Relaxed structures: Fdd2 Sr3As4(010) on Fdd2 Ba3P4(010)

1 cell of Sr3As4(010) on 1 of Ba3P4(010), with [001] along [001]; the film is strained by +3.4% and −0.3% in the plane and −1.0% along its normal. The learned potential PET-MAD placed the film on the substrate, for up to three pairs of terminations. DFT then relaxed up to 6 Å on each side of the interface, with the rest of the substrate held and the rest of the film rigid, and the same atoms of each slab alone.

The interface (20 As, 15 Ba, 20 P and 15 Sr atoms), relaxed in r2SCAN+rVV10:
70
Lattice="6.1838 0 0 -3.0919 7.4118 0 0 0 57.6" pbc="T T F"
Ba 1.754 3.88 7.199
P -1.358 5.068 7.267
P 3.07 1.131 8.542
P -0.038 6.246 8.598
Ba 3.134 7.273 8.829
P 1.713 2.287 9.941
Ba -1.422 3.569 10.142
Ba 0.053 7.348 11.695
P 3.228 5.961 11.8
P -1.584 4.859 13.149
Ba 1.549 3.706 13.206
P 4.6 2.552 13.262
P 3.222 1.435 14.598
Ba 0.053 0.078 14.683
Ba -1.493 3.784 16.282
P 1.676 5.141 16.367
P 3.054 6.258 17.703
Ba 3.095 0 17.76
P -0.038 1.154 17.816
P 4.768 2.271 19.153
Ba 1.599 3.628 19.237
Ba -3.039 7.334 20.837
P 0.13 5.977 20.921
Ba -1.543 3.706 22.314
P 1.508 4.859 22.258
P 1.508 2.552 22.37
P 0.128 1.432 23.712
Ba 3.141 0.072 23.791
Ba 1.595 3.767 25.392
P -1.427 5.13 25.423
P -0.061 6.225 26.809
Ba 3.066 7.409 26.799
P 3.039 1.11 26.939
Ba 4.68 3.574 28.249
P 1.648 2.228 28.263
Sr -0.117 7.258 29.816
As 3.057 5.951 29.896
As 4.681 2.25 31.285
Sr 1.627 3.494 31.275
As -1.495 4.806 31.368
As 3.051 1.077 32.724
Sr 2.96 7.201 32.768
Sr 4.512 3.492 34.284
As 1.505 4.783 34.31
As 0.043 1.069 35.685
Sr 0.051 7.211 35.737
As 3.134 5.96 35.768
As 4.571 2.191 37.161
Sr 1.418 3.504 37.182
As -0.066 5.894 38.733
Sr 2.963 7.207 38.707
As 1.583 2.24 40.12
Sr 4.685 3.5 40.155
As 1.588 4.76 40.2
As -0.062 1.106 41.584
Sr -0.125 7.211 41.601
Sr 1.417 3.508 43.141
As -1.604 4.816 43.159
As 3.135 1.069 44.538
As 0.042 5.96 44.621
Sr 3.143 7.211 44.59
As 1.48 2.198 45.989
Sr 4.491 3.534 46.041
As 3.039 5.939 47.607
Sr -0.096 7.179 47.55
Sr 1.605 3.439 48.864
As 4.623 2.327 48.966
As -1.576 4.803 49.21
Sr 0.02 0.042 50.308
As 3.099 1.036 50.425

The strained slab of Fdd2 Sr3As4(010) alone (20 As and 15 Sr atoms), relaxed in r2SCAN+rVV10:
35
Lattice="6.1838 0 0 -3.0919 7.4118 0 0 0 33.6" pbc="T T F"
As 3.102 5.966 6.541
Sr 0.022 6.958 6.623
As 4.63 2.19 7.721
As -1.554 4.681 7.995
Sr 1.624 3.559 8.076
As 3.062 1.049 9.334
Sr 3.001 7.216 9.408
Sr 4.489 3.451 10.901
As 1.49 4.791 10.975
As 0.05 1.058 12.327
As 3.141 5.95 12.41
Sr 0.057 7.201 12.378
As 4.577 2.18 13.803
Sr 1.425 3.494 13.824
Sr 2.97 7.197 15.349
As -0.06 5.884 15.375
As 1.59 2.23 16.762
Sr 4.691 3.49 16.796
As 1.594 4.75 16.841
As -0.055 1.096 18.226
Sr -0.119 7.201 18.242
Sr 1.424 3.498 19.782
As -1.597 4.806 19.801
As 3.142 1.058 21.18
Sr 3.149 7.201 21.232
As 0.049 5.95 21.263
As 1.486 2.188 22.631
Sr 4.497 3.524 22.682
As 3.045 5.929 24.249
Sr -0.09 7.169 24.192
Sr 1.611 3.428 25.506
As 4.63 2.317 25.607
As -1.57 4.793 25.851
Sr 0.026 0.032 26.95
As 3.105 1.025 27.067
